Relaxed surfaces of SrZn7O8 (P3m1)

Miller indices refer to the conventional cell with roughly a = 6.6 Å, c = 5.3 Å. A slab's termination, or an adsorbate's site, needn't be the most stable one. Unless it was free, the lattice is the bulk crystal's, which may come from another functional.

A (10-10) slab (16 O, 2 Sr and 14 Zn atoms), relaxed in r2SCAN with the first 20 atoms held:
32
Lattice="5.3109 0 0 0 6.6534 0 0 0 25.0236" pbc="T T F"
O 4.602 0 6.418
O 4.611 3.327 6.728
Zn 2.798 0 6.831
Zn 2.769 3.327 6.929
Zn 5.237 1.591 7.297
Zn 5.237 5.062 7.297
O 1.937 1.645 7.415
O 1.937 5.008 7.415
O 4.598 1.457 9.212
O 4.598 5.196 9.212
Zn 2.667 1.595 9.292
Zn 2.667 5.058 9.292
O 1.971 0 10.312
Zn 5.279 0 10.289
Sr 0.032 3.327 10.291
O 2.44 3.327 10.291
Zn 2.628 0 12.212
O 4.652 0 12.212
Zn 2.667 3.327 12.291
O 4.598 3.327 12.45
O 1.963 1.645 13.105
Zn 5.282 1.609 13.144
O 1.963 5.009 13.105
Zn 5.282 5.045 13.144
O 4.604 1.686 15.004
O 4.604 4.967 15.004
Zn 2.607 1.641 15.051
Zn 2.607 5.012 15.051
Zn 0.142 3.327 15.366
O 1.953 3.327 15.811
O 2.237 0 16.036
Sr 5.19 0 16.458

A (10-10) slab (16 O, 2 Sr and 14 Zn atoms), relaxed in r2SCAN with the first 20 atoms held:
32
Lattice="5.3109 0 0 0 6.6534 0 0 0 25.0236" pbc="T T F"
Sr 5.201 0 6.049
O 2.256 0 6.443
O 1.973 3.327 6.645
Zn 0.166 3.327 7.082
Zn 2.617 1.644 7.428
Zn 2.617 5.01 7.428
O 4.615 1.702 7.487
O 4.615 4.951 7.487
Zn 5.279 1.666 9.35
Zn 5.279 4.988 9.35
O 1.971 1.646 9.361
O 1.971 5.008 9.361
O 4.598 3.327 10.074
Zn 2.667 3.327 10.233
Zn 2.628 0 10.312
O 4.652 0 10.312
O 1.971 0 12.212
Zn 5.279 0 12.235
Sr 0.032 3.327 12.232
O 2.44 3.327 12.232
Zn 2.714 1.579 13.14
Zn 2.714 5.075 13.14
O 4.626 1.434 13.341
O 4.626 5.219 13.341
O 1.997 1.642 15.046
O 1.997 5.011 15.046
Zn 5.31 1.588 15.248
Zn 5.31 5.066 15.248
Zn 2.831 3.327 15.522
Zn 2.871 0 15.628
O 4.669 3.327 15.771
O 4.66 0 16.114

A (10-10) slab with H added as an adsorbate (1 H, 16 O, 2 Sr and 14 Zn atoms, net moment 0.8 μB), relaxed in r2SCAN with the first 20 atoms held:
33
Lattice="5.3109 0 0 0 6.6534 0 0 0 25.0236" pbc="T T F"
O 4.602 0 6.418
O 4.611 3.327 6.728
Zn 2.798 0 6.831
Zn 2.769 3.327 6.929
Zn 5.237 1.591 7.297
Zn 5.237 5.062 7.297
O 1.937 1.645 7.415
O 1.937 5.008 7.415
O 4.598 1.457 9.212
O 4.598 5.196 9.212
Zn 2.667 1.595 9.292
Zn 2.667 5.058 9.292
O 1.971 0 10.312
Zn 5.279 0 10.289
Sr 0.032 3.327 10.291
O 2.44 3.327 10.291
Zn 2.628 0 12.212
O 4.652 0 12.212
Zn 2.667 3.327 12.291
O 4.598 3.327 12.45
O 1.951 1.649 13.112
O 1.951 5.004 13.112
Zn 5.26 1.63 13.187
Zn 5.26 5.023 13.187
Zn 2.608 1.534 14.967
O 4.585 1.69 15.034
O 4.585 4.964 15.034
Zn 2.608 5.119 14.968
O 1.909 3.327 15.78
Zn 5.134 3.327 15.863
O 2.18 0 16.055
Sr 5.133 0 16.564
H 2.22 3.326 16.696

A (10-10) slab with H added as an adsorbate (1 H, 16 O, 2 Sr and 14 Zn atoms), relaxed in r2SCAN with the first 20 atoms held:
33
Lattice="5.3109 0 0 0 6.6534 0 0 0 25.0236" pbc="T T F"
Sr 5.201 0 6.049
O 2.256 0 6.443
O 1.973 3.327 6.645
Zn 0.166 3.327 7.082
Zn 2.617 1.644 7.428
Zn 2.617 5.01 7.428
O 4.615 1.702 7.487
O 4.615 4.951 7.487
Zn 5.279 1.666 9.35
Zn 5.279 4.988 9.35
O 1.971 1.646 9.361
O 1.971 5.008 9.361
O 4.598 3.327 10.074
Zn 2.667 3.327 10.233
Zn 2.628 0 10.312
O 4.652 0 10.312
O 1.971 0 12.212
Zn 5.279 0 12.235
Sr 0.032 3.327 12.232
O 2.44 3.327 12.232
Zn 2.706 1.584 13.131
Zn 2.707 5.07 13.131
O 4.627 1.427 13.41
O 4.628 5.227 13.413
O 2.011 1.67 15.076
O 2.011 4.982 15.076
Zn 0.038 1.707 15.201
Zn 0.039 4.945 15.204
Zn 2.713 -0.001 15.704
Zn 2.843 3.326 15.654
O 4.682 3.325 15.997
O 4.66 6.652 16.172
H 4.839 0.009 17.123

A (10-10) slab with H added as an adsorbate (1 H, 16 O, 2 Sr and 14 Zn atoms), relaxed in r2SCAN with the first 20 atoms held:
33
Lattice="5.3109 0 0 0 6.6534 0 0 0 25.0236" pbc="T T F"
Sr 5.201 0 6.049
O 2.256 0 6.443
O 1.973 3.327 6.645
Zn 0.166 3.327 7.082
Zn 2.617 1.644 7.428
Zn 2.617 5.01 7.428
O 4.615 1.702 7.487
O 4.615 4.951 7.487
Zn 5.279 1.666 9.35
Zn 5.279 4.988 9.35
O 1.971 1.646 9.361
O 1.971 5.008 9.361
O 4.598 3.327 10.074
Zn 2.667 3.327 10.233
Zn 2.628 0 10.312
O 4.652 0 10.312
O 1.971 0 12.212
Zn 5.279 0 12.235
Sr 0.032 3.327 12.232
O 2.44 3.327 12.232
Zn 2.691 1.59 13.15
Zn 2.691 5.065 13.151
O 4.622 1.433 13.42
O 4.622 5.216 13.406
H 4.396 0.039 14.743
O 1.97 1.7 15.087
O 1.964 4.969 15.085
Zn 0.031 1.817 15.269
Zn 0.02 4.871 15.259
O 4.488 0.014 15.732
Zn 2.793 3.336 15.714
Zn 2.495 0.006 15.868
O 4.614 3.343 16.116
